Relaxed structures from a DFT study of Mo(CH3NCH2)(N(CH3)2) adsorbed on Si-terminated Mo5Si3(110)

They can include metastable forms and reference structures, such as a clean host or a free molecule. Learned potentials proposed many of the starting structures, and made any amorphous part.

A slab (C4H11Mo31N2Si24), relaxed in rev-vdW-DF2 with the first 21 atoms held:
72
Lattice="10.0396 0 0 -0.743 10.012 0 0 0 25" pbc="T T F"
Si 9.141 0.834 6
Si 7.344 2.503 6
Si 5.547 4.172 6
Si 3.75 5.84 6
Si 1.953 7.509 6
Si 0.156 9.178 6
Mo 6.842 0.161 7.01
Mo 1.4 1.508 7.01
Mo 3.248 3.498 7.01
Mo 7.846 4.845 7.01
Mo -0.346 6.835 7.01
Mo 4.251 8.183 7.01
Si 4.121 0.834 7.129
Si 0.527 4.172 7.129
Si 6.973 7.509 7.129
Mo 8.93 2.409 8.058
Mo 5.758 2.597 8.058
Mo 5.335 5.746 8.058
Mo 2.164 5.935 8.058
Mo 1.741 9.083 8.058
Mo 8.61 9.272 8.058
Mo 5.006 0.011 9.427
Si 0.763 0.828 9.377
Si 7.474 0.822 9.381
Mo 3.237 1.649 9.427
Mo 1.413 3.345 9.426
Si 3.862 4.185 9.389
Si 7.216 4.176 9.383
Si 0.275 7.488 9.4
Si 3.639 7.503 9.365
Mo 6.096 8.32 9.429
Mo -0.369 4.986 9.461
Mo 7.856 6.677 9.453
Mo 8.914 2.407 10.746
Mo 5.734 2.589 10.699
Mo 2.16 5.974 10.706
Mo 1.749 9.105 10.715
Mo 8.629 9.205 10.745
Mo 5.382 5.727 10.753
Mo 6.852 0.151 11.736
Mo 1.433 1.507 11.72
Mo 3.22 3.466 11.742
Mo 4.284 8.205 11.707
Si 4.13 0.826 11.842
Si 0.543 4.119 11.784
Si 6.957 7.516 11.833
Mo 7.823 4.813 11.854
Mo -0.371 6.814 11.9
Si 9.148 0.82 12.757
Si 7.293 2.439 12.755
Si 5.486 4.103 12.797
Si 3.798 5.904 12.793
Si 2.055 7.586 12.828
Si 0.196 9.218 12.77
Mo 1.55 5.268 13.685
C 8.541 5.177 13.93
N -0.404 6.155 13.95
H 8.837 4.238 14.441
H 7.678 5.591 14.486
H 0.862 2.589 14.957
C -0.497 7.011 15.148
H 8.598 7.584 15.131
H 0.342 7.718 15.198
N 1.949 4.354 15.354
C 1.539 3.006 15.716
H 2.42 2.341 15.791
H 3.07 5.998 16.06
H 9.552 6.376 16.052
C 2.815 4.969 16.35
H 3.757 4.395 16.446
H 1.021 3.008 16.695
H 2.32 4.992 17.338

A slab (C4H11Mo31N2Si24), relaxed in rev-vdW-DF2 with the first 21 atoms held:
72
Lattice="10.0396 0 0 -0.743 10.012 0 0 0 25" pbc="T T F"
Si 9.141 0.834 6
Si 7.344 2.503 6
Si 5.547 4.172 6
Si 3.75 5.84 6
Si 1.953 7.509 6
Si 0.156 9.178 6
Mo 6.842 0.161 7.01
Mo 1.4 1.508 7.01
Mo 3.248 3.498 7.01
Mo 7.846 4.845 7.01
Mo -0.346 6.835 7.01
Mo 4.251 8.183 7.01
Si 4.121 0.834 7.129
Si 0.527 4.172 7.129
Si 6.973 7.509 7.129
Mo 8.93 2.409 8.058
Mo 5.758 2.597 8.058
Mo 5.335 5.746 8.058
Mo 2.164 5.935 8.058
Mo 1.741 9.083 8.058
Mo 8.61 9.272 8.058
Mo 5.001 0.015 9.447
Si 0.783 0.83 9.379
Si 7.471 0.835 9.367
Mo 3.237 1.656 9.427
Mo 1.412 3.358 9.435
Si 3.886 4.177 9.392
Si 7.202 4.181 9.388
Mo -0.358 4.986 9.432
Mo 7.843 6.686 9.416
Si 0.277 7.495 9.358
Si 3.628 7.514 9.401
Mo 6.093 8.333 9.413
Mo 8.968 2.424 10.722
Mo 5.745 2.582 10.735
Mo 1.718 9.055 10.698
Mo 8.594 9.265 10.728
Mo 5.324 5.796 10.784
Mo 2.145 5.889 10.753
Mo 6.898 0.175 11.711
Mo 1.425 1.557 11.727
Mo 7.81 4.82 11.75
Mo -0.457 6.802 11.68
Si 4.093 0.845 11.821
Mo 3.204 3.464 11.753
Si 6.971 7.506 11.81
Mo 4.347 8.274 11.789
Si 0.503 4.177 11.855
Si 1.73 7.391 12.722
Si 9.168 0.853 12.783
Si 7.358 2.499 12.77
Si 5.523 4.118 12.759
Si 3.716 5.777 12.81
Si 0.125 9.143 12.808
Mo 2.456 9.505 13.69
N 4.173 8.259 13.998
C 4.127 6.825 14.401
H 5.891 0.044 14.595
H 5.144 6.51 14.705
H 6.145 8.588 14.73
C 5.122 8.988 14.863
H 4.207 1.887 14.972
H 3.446 6.656 15.255
N 2.737 0.408 15.355
C 3.416 1.652 15.7
H 2.702 2.497 15.7
H 4.83 8.889 15.925
H 0.452 9.147 16.014
H 0.878 0.883 16.236
C 1.656 0.096 16.275
H 3.873 1.578 16.705
H 2.033 0.041 17.313

A slab (C4H11Mo31N2Si24), relaxed in rev-vdW-DF2 with the first 21 atoms held:
72
Lattice="10.0396 0 0 -0.743 10.012 0 0 0 25" pbc="T T F"
Si 9.141 0.834 6
Si 7.344 2.503 6
Si 5.547 4.172 6
Si 3.75 5.84 6
Si 1.953 7.509 6
Si 0.156 9.178 6
Mo 6.842 0.161 7.01
Mo 1.4 1.508 7.01
Mo 3.248 3.498 7.01
Mo 7.846 4.845 7.01
Mo -0.346 6.835 7.01
Mo 4.251 8.183 7.01
Si 4.121 0.834 7.129
Si 0.527 4.172 7.129
Si 6.973 7.509 7.129
Mo 8.93 2.409 8.058
Mo 5.758 2.597 8.058
Mo 5.335 5.746 8.058
Mo 2.164 5.935 8.058
Mo 1.741 9.083 8.058
Mo 8.61 9.272 8.058
Mo 4.999 0.013 9.427
Si 0.768 0.847 9.365
Si 7.482 0.825 9.389
Mo 3.235 1.656 9.427
Mo 1.401 3.357 9.429
Si 3.861 4.178 9.381
Si 7.224 4.168 9.383
Si 0.258 7.503 9.4
Si 3.621 7.497 9.377
Mo 6.082 8.332 9.425
Mo -0.368 4.992 9.453
Mo 7.85 6.676 9.46
Mo 5.752 2.573 10.699
Mo 5.335 5.731 10.746
Mo 2.095 5.949 10.746
Mo 1.763 9.093 10.715
Mo 8.649 9.272 10.706
Mo 8.907 2.455 10.752
Mo 6.812 0.132 11.741
Mo 1.42 1.542 11.707
Mo 3.238 3.508 11.736
Mo 4.248 8.215 11.72
Si 4.112 0.843 11.842
Si 0.534 4.158 11.834
Si 6.918 7.522 11.783
Mo 7.814 4.822 11.854
Mo -0.367 6.809 11.9
Si 9.201 0.888 12.79
Si 7.28 2.438 12.798
Si 5.486 4.116 12.755
Si 3.735 5.847 12.757
Si 1.989 7.553 12.771
Si 0.224 9.286 12.828
Mo 7.989 8.614 13.684
C 8.12 5.568 13.93
N 9.017 6.731 13.95
H 7.161 5.796 14.437
H 8.593 4.738 14.489
H 5.355 7.761 14.953
H 0.479 5.797 15.129
C -0.161 6.698 15.148
H 0.483 7.586 15.199
N 7.037 8.976 15.341
C 5.714 8.485 15.697
H 4.991 9.322 15.738
H 9.332 0.214 16.042
H 9.244 6.66 16.052
C 7.573 9.912 16.32
H 7.679 0.804 16.374
H 5.736 7.997 16.689
H 7.607 9.451 17.325

A slab (C4H11Mo31N2Si24), relaxed in rev-vdW-DF2 with the first 21 atoms held:
72
Lattice="10.0396 0 0 -0.743 10.012 0 0 0 25" pbc="T T F"
Si 9.141 0.834 6
Si 7.344 2.503 6
Si 5.547 4.172 6
Si 3.75 5.84 6
Si 1.953 7.509 6
Si 0.156 9.178 6
Mo 6.842 0.161 7.01
Mo 1.4 1.508 7.01
Mo 3.248 3.498 7.01
Mo 7.846 4.845 7.01
Mo -0.346 6.835 7.01
Mo 4.251 8.183 7.01
Si 4.121 0.834 7.129
Si 0.527 4.172 7.129
Si 6.973 7.509 7.129
Mo 8.93 2.409 8.058
Mo 5.758 2.597 8.058
Mo 5.335 5.746 8.058
Mo 2.164 5.935 8.058
Mo 1.741 9.083 8.058
Mo 8.61 9.272 8.058
Mo 5.021 0.009 9.429
Si 0.792 0.825 9.432
Si 7.478 0.833 9.389
Mo 3.22 1.67 9.431
Mo 1.419 3.346 9.434
Si 3.884 4.165 9.395
Si 7.219 4.174 9.377
Mo -0.363 5.005 9.392
Mo 7.848 6.691 9.42
Si 0.269 7.52 9.374
Si 3.626 7.543 9.434
Mo 6.09 8.342 9.442
Mo 8.979 2.407 10.716
Mo 5.313 5.773 10.739
Mo 2.183 5.895 10.725
Mo 5.778 2.626 10.764
Mo 1.716 9.059 10.759
Mo 8.579 9.3 10.786
Si 4.163 0.88 11.659
Si 0.451 4.245 11.726
Mo 7.829 4.856 11.727
Mo -0.401 6.828 11.708
Mo 6.872 0.171 11.85
Si 6.975 7.495 11.811
Mo 3.211 3.5 11.881
Mo 1.473 1.582 11.972
Mo 4.269 8.195 11.996
Si 9.179 0.906 12.812
Si 7.405 2.562 12.762
Si 5.568 4.194 12.787
Si 3.738 5.82 12.794
Si 1.807 7.336 12.81
Si 0.12 9.12 12.859
Mo 2.497 9.581 13.444
N 2.334 2.626 13.711
N 4.428 8.855 14.043
C 5.578 9.756 13.976
H 4.086 1.445 14.064
H 0.712 3.993 14.054
H 6.458 9.265 14.437
H 6.136 0.675 14.55
C 3.21 1.877 14.61
C 1.457 3.406 14.608
H 2.634 1.098 15.181
H 2.063 4.107 15.213
H 5.375 7.364 15.235
C 4.475 8.007 15.244
H 0.91 2.725 15.286
H 3.587 7.363 15.308
H 3.679 2.526 15.374
H 4.52 8.649 16.144

A slab (C4H11Mo31N2Si24), relaxed in rev-vdW-DF2 with the first 21 atoms held:
72
Lattice="10.0396 0 0 -0.743 10.012 0 0 0 25" pbc="T T F"
Si 9.141 0.834 6
Si 7.344 2.503 6
Si 5.547 4.172 6
Si 3.75 5.84 6
Si 1.953 7.509 6
Si 0.156 9.178 6
Mo 6.842 0.161 7.01
Mo 1.4 1.508 7.01
Mo 3.248 3.498 7.01
Mo 7.846 4.845 7.01
Mo -0.346 6.835 7.01
Mo 4.251 8.183 7.01
Si 4.121 0.834 7.129
Si 0.527 4.172 7.129
Si 6.973 7.509 7.129
Mo 8.93 2.409 8.058
Mo 5.758 2.597 8.058
Mo 5.335 5.746 8.058
Mo 2.164 5.935 8.058
Mo 1.741 9.083 8.058
Mo 8.61 9.272 8.058
Mo 5.007 0.027 9.416
Si 0.774 0.831 9.367
Si 7.457 0.851 9.388
Mo 3.234 1.651 9.413
Mo 1.409 3.355 9.447
Si 3.868 4.17 9.401
Si 7.216 4.158 9.392
Mo -0.358 4.993 9.426
Mo 7.849 6.686 9.435
Si 0.285 7.501 9.379
Si 3.64 7.512 9.358
Mo 6.094 8.331 9.432
Mo 8.944 2.423 10.735
Mo 2.191 5.959 10.698
Mo 1.747 9.099 10.728
Mo 8.597 9.233 10.722
Mo 5.708 2.604 10.784
Mo 5.38 5.768 10.753
Mo 6.864 0.198 11.749
Mo 1.39 1.451 11.712
Mo -0.394 6.806 11.727
Mo 4.276 8.295 11.681
Si 4.124 0.835 11.81
Mo 3.165 3.396 11.79
Si 0.514 4.198 11.82
Mo 7.876 4.891 11.753
Si 6.965 7.532 11.855
Si 3.851 6.07 12.722
Si 9.146 0.82 12.77
Si 7.396 2.53 12.759
Si 5.609 4.209 12.81
Si 1.984 7.54 12.81
Si 0.139 9.149 12.783
Mo 1.798 5.186 13.689
N 3.169 3.569 13.998
C 4.595 3.722 14.402
H 1.452 2.457 14.594
H 2.993 1.577 14.731
H 4.986 2.732 14.706
C 2.515 2.566 14.863
H 9.535 3.978 14.958
H 4.713 4.415 15.256
N 0.841 5.568 15.352
C -0.34 4.782 15.691
H 8.796 5.421 15.691
H 2.589 2.864 15.925
H 1.969 7.217 16.018
H 0.201 7.372 16.243
C 1.055 6.668 16.277
H -0.229 4.328 16.694
H 1.145 6.292 17.314
